Relaxed point defects in AsCdSeLi3 (R-3m)

Each is one defect in a periodic cell, named by the atoms that it adds and removes. Nearby atoms may have rearranged, and its site needn't be the most stable one. Unless it was free, the lattice is the bulk crystal's, which may come from another functional.

One Se vacancy (As14Cd14Li42Se13), relaxed in r2SCAN+rVV10:
83
Lattice="10.8661 -3.7641 0 -30.425 0 0 -13.0393 2.5094 -14.1188" pbc="T T T"
Cd -34.764 -0.005 -13.152
Cd -30.435 -0.004 -13.153
Cd -26.079 0.002 -13.167
Cd -21.731 -0.011 -13.154
Cd -17.376 0.008 -13.156
Cd -13.039 0.011 -13.153
Cd -8.703 0.005 -13.157
As -32.599 1.245 -12.178
As -36.945 1.255 -12.214
As -28.253 1.256 -12.214
As -23.904 1.256 -12.213
As -19.558 1.255 -12.209
As -15.204 1.259 -12.179
As -10.874 1.26 -12.181
Li -28.249 -1.251 -11.328
Li -23.908 -1.254 -11.327
Li -19.555 -1.254 -11.327
Li -15.21 -1.257 -11.326
Li -10.867 -1.256 -11.327
Li -6.52 -1.251 -11.326
Li -2.172 -1.255 -11.229
Li -23.906 1.248 -9.584
Li -15.25 1.233 -9.558
Li -10.828 1.233 -9.559
Li -36.949 1.259 -9.584
Li -32.598 1.299 -9.558
Li -28.246 1.257 -9.584
Li -19.558 1.255 -9.577
Se -28.246 -1.256 -8.758
Se -15.217 -1.26 -8.757
Se -10.864 -1.26 -8.758
Se -6.525 -1.253 -8.756
Se -23.908 -1.249 -8.757
Se -19.555 -1.25 -8.757
Li -30.383 0.024 -7.943
Li -26.079 0 -7.926
Li -21.731 0.007 -7.921
Li -17.392 -0.003 -7.921
Li -13.04 -0.049 -7.942
Li -8.688 -0.004 -7.921
Li -4.388 0.025 -7.942
Li -2.173 -1.255 -6.275
Li -28.253 -1.258 -6.186
Li -23.903 -1.253 -6.185
Li -19.562 -1.254 -6.185
Li -15.216 -1.254 -6.185
Li -10.864 -1.252 -6.184
Li -6.519 -1.258 -6.183
Se -30.433 -0.005 -5.379
Se -26.08 0 -5.358
Se -21.732 0 -5.357
Se -17.386 -0.002 -5.356
Se -13.039 0.009 -5.379
Se -8.692 0 -5.356
Se -4.338 -0.003 -5.379
Li -4.336 -2.504 -4.553
Li -0.01 -2.502 -4.55
Li -21.731 -2.521 -4.55
Li -17.389 -2.512 -4.544
Li -13.04 -2.508 -4.548
Li -8.693 -2.511 -4.54
Li 4.348 -2.51 -4.547
Li -30.428 -0.002 -2.796
Li -26.08 -0.001 -2.79
Li -21.732 -0.002 -2.79
Li -17.387 -0.001 -2.789
Li -13.04 0.002 -2.798
Li -8.694 0.002 -2.789
Li -4.344 -0.003 -2.797
As -21.729 -2.513 -1.905
As -17.39 -2.513 -1.903
As -13.039 -2.508 -1.913
As -8.692 -2.51 -1.904
As -4.345 -2.509 -1.911
As -0.001 -2.506 -1.905
As 4.348 -2.511 -1.91
Cd -23.903 -1.256 -0.957
Cd -15.215 -1.255 -0.957
Cd -10.865 -1.252 -0.955
Cd -6.518 -1.255 -0.953
Cd -19.56 -1.255 -0.944
Cd -2.175 -1.257 -0.944
Cd 2.176 -1.258 -0.947
